Relaxed surfaces of Zr5O2N (C2/c)

Miller indices refer to the conventional cell with roughly a = 11.0 Å, b = 5.7 Å, c = 8.4 Å, beta = 110.8°. A slab's termination, or an adsorbate's site, needn't be the most stable one. Unless it was free, the lattice is the bulk crystal's, which may come from another functional.

A (311) slab with OH added as an adsorbate (HN12O25Zr60), relaxed in RPBE with the first 61 atoms held:
98
Lattice="10.1506 0 0 -3.8839 19.3318 0 0 0 22.5706" pbc="T T F"
O 1.748 0.438 6.56
O 4.871 10.162 6.579
N 4.388 2.297 6.85
O 7.855 0.434 7.332
O 5.636 6.346 7.318
Zr 6.044 8.601 7.291
O 0.798 10.113 7.338
Zr -1.015 18.19 7.327
Zr 5.654 0.76 7.351
Zr 0.663 4.756 7.406
N 8.293 8.27 7.388
Zr 3.776 14.387 7.418
O -1.414 16.005 7.36
N 1.242 17.943 7.351
Zr 8.285 2.775 7.49
Zr 3.442 6.694 7.547
Zr -1.441 10.399 7.5
Zr 1.184 12.427 7.496
Zr 6.519 16.314 7.555
Zr 10.108 0.123 7.713
Zr 2.499 2.089 7.66
Zr 5.3 3.998 7.681
Zr 3.083 9.859 7.716
Zr 5.672 11.746 7.725
Zr 7.924 6.044 7.785
Zr 0.355 7.899 7.812
Zr -1.686 13.754 7.809
Zr 0.919 15.683 7.78
Zr 3.468 17.536 7.861
O 6.446 2.393 8.769
N 9.142 4.334 8.759
O 1.659 6.189 8.783
O -0.585 12.073 8.816
N 2.107 13.983 8.774
O 4.741 15.832 8.803
Zr 1.107 18.116 9.746
Zr 7.708 0.726 9.834
Zr 0.173 2.597 9.794
Zr 2.911 4.541 9.81
Zr 5.466 6.448 9.824
Zr 8.156 8.411 9.83
Zr 3.313 12.254 9.793
Zr 0.693 10.396 9.864
Zr 6.005 14.21 9.862
Zr -1.545 16.101 9.858
N 9.951 0.353 10.035
O 2.468 2.231 9.951
N 2.934 10.019 10.035
O 5.6 11.898 10.018
O 0.269 8.14 10.052
O 3.401 17.807 10.12
Zr 7.414 3.937 10.213
Zr -0.137 5.828 10.209
Zr 5.176 9.642 10.207
Zr -2.288 11.627 10.241
Zr 0.402 13.591 10.247
Zr -1.839 19.313 10.237
Zr 4.762 1.923 10.324
Zr 2.555 7.784 10.278
Zr 2.957 15.497 10.26
Zr 5.695 17.441 10.276
O 1.133 4.202 11.268
N 3.765 6.048 11.333
O 6.431 7.962 11.272
O 4.21 13.849 11.288
N 6.877 15.704 11.312
O -0.578 17.645 11.304
Zr 2.395 2.51 12.218
Zr 5 4.31 12.218
Zr 7.55 6.299 12.263
Zr 0.153 8.337 12.325
Zr 2.782 10.206 12.332
Zr 5.522 12.142 12.251
Zr -2.055 13.995 12.288
Zr 9.796 0.588 12.355
Zr 0.568 16.044 12.392
Zr 3.373 17.947 12.41
Zr -0.647 3.738 12.513
Zr 2.42 13.342 12.52
Zr 4.638 7.614 12.644
Zr 7.309 9.63 12.579
Zr -2.418 17.264 12.582
O 1.898 0.289 12.731
Zr 6.888 1.844 12.747
N 4.632 2.087 12.719
O 7.286 4.028 12.71
Zr 2.106 5.675 12.706
O 5.055 9.917 12.713
N 7.728 11.768 12.681
Zr 5.204 15.282 12.663
Zr 0.211 19.276 12.713
Zr -0.18 11.429 12.775
O 0.229 13.689 12.758
N 1.484 17.743 13.221
O 8.008 0.266 13.513
O 1.035 9.845 13.494
O 3.241 6.824 14.177
H 3.543 6.477 15.031

A (311) slab with OH added as an adsorbate (HN12O25Zr60), relaxed in RPBE with the first 61 atoms held:
98
Lattice="10.1506 0 0 -3.8839 19.3318 0 0 0 22.5706" pbc="T T F"
O 1.748 0.438 6.56
O 4.871 10.162 6.579
N 4.388 2.297 6.85
O 7.855 0.434 7.332
O 5.636 6.346 7.318
Zr 6.044 8.601 7.291
O 0.798 10.113 7.338
Zr -1.015 18.19 7.327
Zr 5.654 0.76 7.351
Zr 0.663 4.756 7.406
N 8.293 8.27 7.388
Zr 3.776 14.387 7.418
O -1.414 16.005 7.36
N 1.242 17.943 7.351
Zr 8.285 2.775 7.49
Zr 3.442 6.694 7.547
Zr -1.441 10.399 7.5
Zr 1.184 12.427 7.496
Zr 6.519 16.314 7.555
Zr 10.108 0.123 7.713
Zr 2.499 2.089 7.66
Zr 5.3 3.998 7.681
Zr 3.083 9.859 7.716
Zr 5.672 11.746 7.725
Zr 7.924 6.044 7.785
Zr 0.355 7.899 7.812
Zr -1.686 13.754 7.809
Zr 0.919 15.683 7.78
Zr 3.468 17.536 7.861
O 6.446 2.393 8.769
N 9.142 4.334 8.759
O 1.659 6.189 8.783
O -0.585 12.073 8.816
N 2.107 13.983 8.774
O 4.741 15.832 8.803
Zr 1.107 18.116 9.746
Zr 7.708 0.726 9.834
Zr 0.173 2.597 9.794
Zr 2.911 4.541 9.81
Zr 5.466 6.448 9.824
Zr 8.156 8.411 9.83
Zr 3.313 12.254 9.793
Zr 0.693 10.396 9.864
Zr 6.005 14.21 9.862
Zr -1.545 16.101 9.858
N 9.951 0.353 10.035
O 2.468 2.231 9.951
N 2.934 10.019 10.035
O 5.6 11.898 10.018
O 0.269 8.14 10.052
O 3.401 17.807 10.12
Zr 7.414 3.937 10.213
Zr -0.137 5.828 10.209
Zr 5.176 9.642 10.207
Zr -2.288 11.627 10.241
Zr 0.402 13.591 10.247
Zr -1.839 19.313 10.237
Zr 4.762 1.923 10.324
Zr 2.555 7.784 10.278
Zr 2.957 15.497 10.26
Zr 5.695 17.441 10.276
O 1.127 4.207 11.267
N 3.761 6.054 11.295
O 6.448 7.968 11.254
O 4.217 13.856 11.304
N 6.888 15.715 11.3
O -0.574 17.65 11.302
Zr 2.401 2.501 12.21
Zr 5.51 12.163 12.232
Zr 4.951 4.353 12.292
Zr 7.552 6.288 12.262
Zr 0.188 8.268 12.345
Zr 2.743 10.164 12.333
Zr -2.054 14.004 12.272
Zr 9.796 0.584 12.358
Zr 0.577 16.048 12.374
Zr 3.374 17.952 12.407
Zr -0.651 3.73 12.515
Zr 4.677 7.612 12.572
Zr 7.284 9.653 12.57
Zr 2.403 13.349 12.601
Zr -2.412 17.269 12.585
O 1.904 0.273 12.741
Zr 6.89 1.852 12.738
N 4.628 2.095 12.723
O 7.28 4.039 12.718
Zr 2.093 5.651 12.653
O 5.049 9.932 12.744
N 7.711 11.775 12.681
O 0.236 13.684 12.727
Zr 5.242 15.304 12.678
Zr 0.223 19.28 12.721
Zr -0.181 11.424 12.777
N 1.484 17.736 13.235
O 8.009 0.273 13.511
O 0.973 9.851 13.492
O 4.296 13.536 13.845
H 4.352 13.39 14.803

A (100) slab with Zr8O4 beyond the crystal's formula (N4O12Zr28), relaxed in r2SCAN:
44
Lattice="5.6247 0 0 0 8.3569 0 0 0 28.338" pbc="T T F"
Zr 3.59 1.077 7.63
O 3.026 3.331 7.596
Zr 2.035 5.255 7.63
O 2.599 7.509 7.596
Zr 4.712 3.992 8.687
Zr 0.913 8.17 8.687
Zr 1.891 2.659 9.511
Zr 3.734 6.837 9.511
Zr 4.616 1.37 10.581
O 0.006 3.4 10.61
Zr 1.009 5.548 10.581
O 5.619 7.579 10.61
Zr 1.873 0.133 11.613
N 2.803 2.227 11.597
Zr 3.752 4.311 11.613
N 2.822 6.405 11.597
O 0.01 1.035 12.634
Zr 0.978 3.067 12.623
O 5.614 5.214 12.634
Zr 4.647 7.246 12.623
Zr 3.726 1.774 13.683
Zr 1.899 5.952 13.683
Zr 0.913 0.453 14.655
Zr 4.711 4.631 14.655
O 2.823 1.191 15.704
Zr 1.835 3.338 15.715
O 2.802 5.37 15.704
Zr 3.79 7.516 15.715
N 5.615 0 16.741
Zr 4.685 2.094 16.725
N 0.01 4.178 16.741
Zr 0.94 6.272 16.725
O 2.807 3.005 17.728
O 2.818 7.183 17.728
Zr 1.803 0.857 17.756
Zr 3.821 5.035 17.756
Zr 0.921 3.746 18.827
Zr 4.704 7.925 18.827
Zr 3.725 2.413 19.651
Zr 1.899 6.592 19.651
Zr 0.777 1.15 20.708
O 5.411 3.074 20.742
Zr 4.848 5.328 20.708
O 0.214 7.253 20.742

A (100) slab with Zr18O8 beyond the crystal's formula (N8O24Zr58), relaxed in r2SCAN:
90
Lattice="5.6247 0 0 0 16.7138 0 0 0 30.3453" pbc="T T F"
Zr 1.003 6.317 7.751
Zr 2.064 0.784 8.629
O 2.667 2.921 8.637
Zr 3.602 4.926 8.556
O 2.805 7.172 8.577
O 2.549 11.451 8.588
Zr 3.561 13.346 8.629
O 3.042 15.566 8.598
Zr 1.98 9.209 8.667
Zr 4.754 7.783 9.525
Zr 0.95 3.748 9.63
Zr 0.876 12.115 9.689
Zr 4.718 16.236 9.699
Zr 3.749 2.366 10.521
Zr 3.689 10.745 10.503
Zr 1.891 14.919 10.527
Zr 1.923 6.587 10.604
Zr 1.008 1.092 11.582
O 5.623 3.124 11.604
Zr 4.646 5.26 11.57
O 5.612 7.328 11.582
Zr 0.974 9.466 11.61
O 5.602 11.506 11.598
Zr 4.607 13.626 11.592
O 0.011 15.658 11.624
N 2.819 1.951 12.604
Zr 1.878 4.039 12.602
N 2.838 6.118 12.622
Zr 3.75 8.218 12.601
N 2.804 10.306 12.597
Zr 1.868 12.392 12.613
N 2.8 14.485 12.611
Zr 3.753 16.568 12.625
O 5.62 0.765 13.639
Zr 4.647 2.791 13.625
O 0.006 4.937 13.633
Zr 0.978 6.97 13.625
O 5.609 9.114 13.649
Zr 4.638 11.147 13.611
O 0.005 13.295 13.639
Zr 0.98 15.328 13.634
Zr 1.897 1.506 14.689
Zr 3.734 5.681 14.686
Zr 1.897 9.864 14.683
Zr 3.727 14.03 14.694
Zr 4.703 0.174 15.659
Zr 0.915 4.35 15.657
Zr 4.71 8.539 15.651
Zr 0.916 12.706 15.662
O 2.807 0.918 16.712
Zr 3.79 3.065 16.72
O 2.817 5.091 16.707
Zr 1.833 7.242 16.711
O 2.807 9.275 16.706
Zr 3.799 11.423 16.734
O 2.828 13.456 16.696
Zr 1.834 15.599 16.721
Zr 0.935 1.817 17.743
N 5.618 3.905 17.741
Zr 4.684 6.001 17.72
N 0.012 8.084 17.734
Zr 0.945 10.178 17.732
N 0.008 12.263 17.748
Zr 4.687 14.352 17.744
N 5.599 16.451 17.723
O 2.814 2.732 18.741
O 2.801 6.912 18.722
O 2.835 11.064 18.747
Zr 1.838 13.104 18.735
Zr 3.791 0.596 18.775
Zr 1.804 4.764 18.763
Zr 3.83 8.944 18.753
O 2.825 15.242 18.763
Zr 0.89 15.983 19.742
Zr 4.688 3.49 19.825
Zr 0.922 7.651 19.819
Zr 4.748 11.825 19.842
Zr 3.719 6.334 20.646
Zr 1.863 2.108 20.716
Zr 1.937 10.455 20.656
Zr 3.683 14.787 20.82
O 0.146 2.935 21.708
Zr 0.748 5.072 21.716
O 5.395 7.004 21.748
Zr 4.876 9.223 21.717
Zr 0.833 13.361 21.678
Zr 4.835 0.93 21.789
O 0.263 11.119 21.757
O 0.008 15.397 21.769
Zr 1.809 16.252 22.594

A (100) slab with Zr18O8 beyond the crystal's formula (N8O24Zr58), relaxed in r2SCAN:
90
Lattice="8.3569 0 0 0 11.2494 0 0 0 30.3453" pbc="T T F"
Zr 6.283 4.652 7.826
Zr 4.91 2.042 8.601
O 7.146 2.725 8.551
O 2.974 2.999 8.638
Zr 0.822 3.618 8.644
Zr 5.076 7.7 8.551
O 7.235 8.365 8.636
O 3.045 8.668 8.582
Zr 0.808 9.253 8.636
Zr 3.768 4.696 9.649
Zr 7.824 6.482 9.567
Zr 7.853 0.955 9.668
Zr 3.714 10.318 9.692
Zr 2.339 1.891 10.525
Zr 2.416 7.535 10.482
Zr 6.576 9.383 10.518
Zr 6.601 3.681 10.636
Zr 5.278 6.626 11.541
O 3.118 0.019 11.611
O 7.3 0.003 11.619
Zr 5.26 1.003 11.594
Zr 1.12 4.646 11.629
O 3.155 5.648 11.586
O 7.335 5.641 11.596
Zr 1.083 10.249 11.572
Zr 8.214 1.87 12.634
N 1.947 2.805 12.615
Zr 4.034 3.754 12.615
Zr 8.217 7.502 12.597
N 1.95 8.437 12.583
N 6.125 8.431 12.585
Zr 4.035 9.381 12.599
N 6.117 2.801 12.659
O 0.761 0.005 13.64
Zr 2.79 0.979 13.631
Zr 6.966 4.652 13.643
O 4.941 5.624 13.626
Zr 2.793 6.607 13.598
Zr 6.974 10.267 13.624
O 4.938 11.241 13.639
O 0.759 5.639 13.651
Zr 5.677 1.885 14.702
Zr 1.51 3.728 14.689
Zr 5.675 7.525 14.679
Zr 1.502 9.352 14.682
Zr 0.178 6.552 15.643
Zr 0.181 0.912 15.667
Zr 4.346 4.71 15.656
Zr 4.353 10.335 15.663
Zr 3.063 1.83 16.747
O 0.915 2.813 16.719
O 5.097 2.798 16.695
Zr 7.247 3.785 16.702
Zr 3.066 7.458 16.715
O 0.918 8.445 16.706
O 5.095 8.432 16.705
Zr 7.239 9.42 16.721
Zr 5.995 0.935 17.748
Zr 1.821 4.683 17.73
N 3.909 5.632 17.73
N 8.095 5.636 17.687
Zr 5.999 6.567 17.712
Zr 1.82 10.305 17.746
N 3.906 0 17.762
N 8.087 0.006 17.76
O 6.878 2.796 18.749
Zr 4.736 3.791 18.716
O 2.737 8.418 18.734
O 6.913 8.434 18.726
Zr 0.578 1.811 18.804
O 2.701 2.789 18.759
Zr 0.596 7.434 18.751
Zr 4.773 9.438 18.773
Zr 7.612 4.756 19.709
Zr 3.517 6.546 19.82
Zr 7.637 10.303 19.827
Zr 3.44 0.902 19.863
Zr 2.088 3.741 20.696
Zr 6.36 7.482 20.677
Zr 2.142 9.368 20.654
Zr 6.389 1.955 20.778
O 6.978 0.072 21.709
Zr 5.034 4.819 21.702
O 2.882 5.438 21.707
Zr 0.945 6.395 21.744
Zr 5.048 10.433 21.709
Zr 0.779 0.737 21.795
O 7.066 5.712 21.794
O 2.811 11.019 21.763
Zr 7.929 3.785 22.519
